Relaxed structures: Pa-3 PtAs2(110) on Pm-3m BaSnO3(110)

1 cell of PtAs2(110) on 2 of BaSnO3(110), with [001] along [1-10]; the film is strained by −2.7% and −2.7% in the plane and +2.3% along its normal. The learned potential PET-MAD placed the film on the substrate, for up to three pairs of terminations. DFT then relaxed up to 6 Å on each side of the interface, with the rest of the substrate held and the rest of the film rigid, and the same atoms of each slab alone.

The interface (44 As, 14 Ba, 42 O, 22 Pt and 14 Sn atoms), relaxed in r2SCAN+rVV10:
136
Lattice="0 5.8312 0 -8.2465 0 0 0 0 60.48" pbc="T T F"
O -6.184 4.471 7.924
O -2.061 4.471 7.924
Ba -8.245 5.684 8.933
Ba -4.122 5.684 8.933
O -8.245 2.621 9.076
O -4.122 2.621 9.076
Sn -6.183 2.974 9.173
Sn -2.06 2.974 9.173
O -6.185 1.304 10.372
O -2.061 1.304 10.372
O -6.188 4.23 10.745
O -2.065 4.23 10.745
O -4.124 0.017 12.004
O -0.001 0.017 12.004
Sn -6.185 5.826 12.008
Sn -2.062 5.826 12.008
Ba -4.126 2.889 12.054
Ba -0.003 2.889 12.054
O -6.185 1.458 13.476
O -2.062 1.458 13.476
O -6.185 4.373 13.476
O -2.062 4.373 13.476
Ba -4.123 0 14.934
Ba 0 0 14.934
Sn -6.185 2.916 14.934
O -4.123 2.916 14.934
Sn -2.062 2.916 14.934
O 0 2.916 14.934
O -6.185 1.458 16.392
O -2.062 1.458 16.392
O -6.185 4.373 16.392
O -2.062 4.373 16.392
Sn -6.185 0 17.85
O -4.123 0 17.85
Sn -2.062 0 17.85
O 0 0 17.85
Ba -4.123 2.916 17.85
Ba 0 2.916 17.85
O -6.185 1.458 19.308
O -2.062 1.458 19.308
O -6.185 4.373 19.308
O -2.062 4.373 19.308
Ba -4.123 0 20.765
Ba 0 0 20.765
Sn -6.185 2.916 20.765
O -4.123 2.916 20.765
Sn -2.062 2.916 20.765
O 0 2.916 20.765
O -6.185 1.458 22.223
O -2.062 1.458 22.223
O -6.185 4.373 22.223
O -2.062 4.373 22.223
O -4.123 0.018 23.678
Ba -8.236 2.899 23.669
Ba -4.14 2.901 23.66
Sn -6.186 5.83 23.688
Sn -2.063 5.823 23.676
O -0.004 5.83 23.69
O -2.093 4.31 25.036
O -6.183 4.308 25.054
O -6.191 1.372 25.228
O -2.047 1.329 25.27
O -4.11 2.766 26.506
O -0.024 2.823 26.479
Sn -2.07 2.939 26.515
Sn -6.176 2.957 26.574
Ba -8.238 5.749 26.68
Ba -4.119 5.769 26.656
O -6.123 4.613 27.819
O -2.038 4.387 27.851
As -6.579 1.929 29.017
As -2.546 0.738 29.664
Pt -6.061 4.133 29.894
Pt -1.501 4.379 29.898
As -0.591 2.116 30.016
As -5.81 0.548 30.824
As -3.776 3.564 30.799
Pt -3.679 1.347 31.907
As -0.565 4.908 32.013
Pt -7.824 1.313 32.108
As -6.848 3.561 32.089
As -3.708 4.884 32.888
As -1.675 1.998 33.174
As -4.748 1.975 34.138
As -6.721 0.648 34.198
Pt -5.742 4.232 34.173
Pt -1.662 4.233 34.153
As -1.64 0.648 35.151
As -7.825 3.561 35.328
Pt -7.83 1.311 36.325
Pt -3.707 1.313 36.322
As -2.723 3.564 36.325
As -4.698 4.892 36.32
As -7.84 4.892 37.323
As -5.771 1.981 37.495
As -2.631 0.657 38.486
As -0.664 1.963 38.496
Pt -5.769 4.231 38.494
Pt -1.649 4.226 38.49
As -5.763 0.648 39.488
As -3.702 3.561 39.666
Pt -7.831 1.313 40.659
Pt -3.707 1.311 40.663
As -6.846 3.564 40.662
As -0.575 4.892 40.657
As -3.716 4.892 41.66
As -1.648 1.981 41.833
As -6.755 0.657 42.823
As -4.787 1.963 42.834
Pt -5.772 4.226 42.827
Pt -1.646 4.231 42.831
As -1.64 0.648 43.825
As -7.825 3.561 44.003
Pt -7.83 1.311 45
Pt -3.707 1.313 44.996
As -2.723 3.564 45
As -4.698 4.892 44.995
As -7.84 4.892 45.998
As -5.771 1.981 46.17
As -0.705 1.971 47.137
Pt -1.68 4.223 47.144
As -2.677 0.656 47.19
Pt -5.752 4.231 47.173
As -5.739 0.652 48.163
As -3.702 3.57 48.441
Pt -7.845 1.321 49.228
As -0.547 4.917 49.215
As -6.868 3.535 49.305
Pt -3.723 1.308 49.447
As -3.66 4.906 50.52
As -1.589 2.018 50.642
As -6.853 0.57 51.403
Pt -5.826 4.159 51.359
Pt -1.431 4.373 51.377
As -4.83 1.972 51.673
As -0.835 0.618 52.551

The strained slab of Pa-3 PtAs2(110) alone (44 As and 22 Pt atoms), relaxed in r2SCAN+rVV10:
66
Lattice="0 5.8312 0 -8.2465 0 0 0 0 38.4" pbc="T T F"
As -6.558 1.902 7.32
As -2.58 0.542 8.232
As -0.56 1.978 8.448
Pt -6.007 4.051 8.524
Pt -1.584 4.199 8.563
As -5.843 0.569 9.275
As -3.77 3.466 9.34
Pt -3.699 1.264 10.435
Pt -7.833 1.296 10.626
As -0.569 4.917 10.572
As -6.903 3.53 10.661
As -3.729 4.83 11.412
As -1.693 1.949 11.698
As -6.74 0.627 12.738
As -4.761 1.936 12.673
Pt -5.759 4.203 12.715
Pt -1.687 4.193 12.693
As -1.66 0.616 13.692
As -7.845 3.529 13.869
Pt -7.85 1.279 14.866
Pt -3.727 1.28 14.863
As -2.742 3.531 14.866
As -4.718 4.859 14.861
As -7.859 4.86 15.864
As -5.791 1.949 16.036
As -2.651 0.625 17.027
As -0.684 1.931 17.038
Pt -5.789 4.199 17.035
Pt -1.668 4.193 17.031
As -5.783 0.616 18.029
As -3.722 3.529 18.207
Pt -7.851 1.28 19.2
Pt -3.726 1.279 19.204
As -6.866 3.531 19.204
As -0.595 4.859 19.198
As -3.736 4.86 20.201
As -1.668 1.949 20.374
As -6.774 0.625 21.364
As -4.807 1.931 21.375
Pt -5.792 4.193 21.368
Pt -1.666 4.199 21.372
As -1.66 0.616 22.367
As -7.845 3.529 22.544
Pt -7.85 1.279 23.541
Pt -3.727 1.28 23.537
As -2.742 3.531 23.541
As -4.718 4.859 23.535
As -7.859 4.86 24.539
As -5.791 1.949 24.711
As -2.696 0.624 25.731
As -0.724 1.939 25.678
Pt -5.772 4.199 25.714
Pt -1.699 4.191 25.685
As -5.759 0.619 26.704
As -3.722 3.538 26.982
Pt -7.864 1.288 27.769
As -6.887 3.502 27.846
As -0.567 4.884 27.756
Pt -3.743 1.275 27.988
As -3.679 4.874 29.061
As -1.608 1.986 29.183
As -6.873 0.538 29.944
Pt -5.846 4.126 29.9
Pt -1.45 4.341 29.918
As -4.85 1.94 30.214
As -0.854 0.586 31.092
